Relaxed structures: Fm-3m Al(111) on Im-3m Cr(111)

7 cells of Al(111) on 3 of Cr(111), with [2-31] along [1-21]; the film is strained by −2.9% and −2.9% in the plane and +2.4% along its normal. The learned potential PET-MAD placed the film on the substrate, for up to three pairs of terminations. DFT then relaxed up to 6 Å on each side of the interface, with the rest of the substrate held and the rest of the film rigid, and the same atoms of each slab alone.

The interface (Al42Cr42), relaxed in r2SCAN+rVV10:
84
Lattice="0 7.2279 0 -6.2595 -3.6139 0 0 0 38.4" pbc="T T F"
Cr -4.173 -2.409 6.842
Cr -2.086 1.205 6.842
Cr 0 4.819 6.842
Cr -4.173 0 7.694
Cr 0 0 7.694
Cr -2.086 3.614 7.694
Cr -2.086 -1.205 8.546
Cr -4.173 2.409 8.546
Cr 0 2.409 8.546
Cr -4.173 -2.409 9.398
Cr -2.086 1.205 9.398
Cr 0 4.819 9.398
Cr -4.173 0 10.249
Cr 0 0 10.249
Cr -2.086 3.614 10.249
Cr -2.086 -1.205 11.101
Cr -4.173 2.409 11.101
Cr 0 2.409 11.101
Cr -4.173 -2.409 11.953
Cr -2.086 1.205 11.953
Cr 0 4.819 11.953
Cr -4.173 0 12.796
Cr 0 0 12.804
Cr -2.086 3.614 12.806
Cr -4.173 2.411 13.653
Cr -0.001 2.408 13.653
Cr -2.085 6.023 13.653
Cr -4.173 -2.409 14.501
Cr -6.258 1.206 14.501
Cr -2.085 1.204 14.5
Cr -4.172 0 15.329
Cr -6.258 -3.614 15.368
Cr -2.085 3.614 15.37
Cr -4.168 2.42 16.162
Cr -0.01 2.409 16.162
Cr -2.079 6.014 16.162
Cr -2.076 1.212 17.068
Cr -4.173 4.808 17.072
Cr -0.009 4.826 17.071
Cr -4.174 0.004 17.765
Cr -0.002 0.002 17.943
Cr -2.086 3.615 18.008
Al -2.202 -1.225 18.733
Al -6.218 -1.094 18.733
Al -4.098 2.324 18.733
Al -1.816 1.113 19.762
Al -4.39 4.634 19.768
Al -0.053 5.099 19.765
Al -4.172 0.002 20.286
Al -2.088 3.616 20.899
Al -0.253 1.577 22.008
Al -4.75 3.059 22.01
Al -1.225 6.211 22.018
Al -3.795 -1.663 22.261
Al -5.796 0.508 22.26
Al -2.909 1.163 22.257
Al -5.35 -1.031 24.517
Al -2.668 -0.515 24.517
Al -4.456 1.55 24.517
Al -1.774 2.066 24.517
Al -6.245 3.615 24.517
Al -3.562 4.132 24.517
Al -0.879 4.648 24.517
Al -5.052 -2.58 26.868
Al -4.158 0.001 26.868
Al -1.476 0.518 26.868
Al -5.947 2.066 26.868
Al -3.264 2.583 26.868
Al -0.581 3.099 26.868
Al -2.37 5.164 26.868
Al -3.857 -1.551 29.22
Al -5.646 0.514 29.22
Al -2.963 1.031 29.22
Al -0.28 1.547 29.22
Al -4.752 3.096 29.22
Al -2.069 3.612 29.22
Al -1.175 6.193 29.22
Al -5.343 -1.032 31.589
Al -2.66 -0.516 31.589
Al -4.449 1.549 31.589
Al -1.766 2.066 31.589
Al -6.237 3.614 31.589
Al -3.555 4.131 31.589
Al -0.872 4.647 31.589

The strained slab of Fm-3m Al(111) alone (Al42), relaxed in r2SCAN+rVV10:
42
Lattice="0 7.2279 0 -6.2595 -3.6139 0 0 0 25.6" pbc="T T F"
Al -5.057 -2.586 6.908
Al -4.163 -0.006 6.904
Al -1.481 0.512 6.906
Al -5.952 2.061 6.904
Al -3.27 2.577 6.908
Al -0.586 3.092 6.904
Al -2.374 5.157 6.911
Al -3.86 -1.545 9.272
Al -5.648 0.519 9.268
Al -2.966 1.036 9.27
Al -0.283 1.553 9.27
Al -4.755 3.101 9.271
Al -2.071 3.616 9.272
Al -1.178 6.199 9.27
Al -6.248 -3.607 11.624
Al -5.354 -1.026 11.624
Al -2.671 -0.51 11.624
Al -4.459 1.555 11.624
Al -1.777 2.072 11.624
Al -3.565 4.137 11.624
Al -0.882 4.653 11.624
Al -5.055 -2.575 13.975
Al -4.161 0.006 13.975
Al -1.478 0.523 13.975
Al -5.95 2.072 13.975
Al -3.267 2.588 13.975
Al -0.584 3.104 13.975
Al -2.373 5.169 13.975
Al -3.86 -1.546 16.328
Al -5.649 0.519 16.328
Al -2.966 1.036 16.328
Al -0.283 1.552 16.328
Al -4.755 3.101 16.328
Al -2.072 3.617 16.328
Al -1.178 6.199 16.328
Al -5.346 -1.027 18.696
Al -2.663 -0.511 18.696
Al -4.452 1.554 18.696
Al -1.769 2.071 18.696
Al -6.24 3.619 18.696
Al -3.558 4.136 18.696
Al -0.875 4.652 18.696
